Relaxed crystal structures

ZnAlAsSe (Pmn21), relaxed in r2SCAN+rVV10:
{"group": "Pmn2_1", "cell": {"a": 3.995, "b": 7.979, "c": 5.658}, "sites": [["Zn", "2a", 0, 0.136, 0], ["Al", "2a", 0, 0.621, -0.0045], ["As", "2a", 0, 0.375, 0.7404], ["Se", "2a", 0, 0.8768, 0.7585]]}

SiAs4Se8 (F-43m), relaxed in r2SCAN+rVV10:
{"group": "F-43m", "cell": {"a": 10.911}, "sites": [["Si", "4a", 0, 0, 0], ["As", "16e", 0.3853, 0.3853, 0.3853], ["Se", "16e", 0.1207, 0.1207, 0.1207], ["Se", "16e", 0.6193, 0.6193, 0.6193]]}

SiAs4Se8 (C2), relaxed in r2SCAN+rVV10:
{"group": "C2", "cell": {"a": 16.16, "b": 9.765, "c": 6.027, "beta": 92.37}, "sites": [["Si", "2a", 0, 0, 0], ["As", "4c", 0.1649, 0.249, 0.0866], ["As", "4c", 0.1901, 0.01, 0.7093], ["Se", "4c", 0.0559, 0.1337, 0.2783], ["Se", "4c", 0.0848, 0.8514, 0.8302], ["Se", "4c", 0.2635, 0.0655, 1.0529], ["Se", "4c", 0.2181, 0.3414, 0.4319]]}

SiAs4Se8 (C222), relaxed in r2SCAN+rVV10:
{"group": "C222", "cell": {"a": 15.861, "b": 13.222, "c": 5.525}, "sites": [["Si", "2a", 0, 0, 0], ["As", "8l", 0.1869, 0.1371, 0.962], ["Se", "8l", 0.0808, 0.0928, 0.2578], ["Se", "4e", 0.2857, 0, 0], ["Se", "4k", 0.25, 0.25, 0.2498]]}
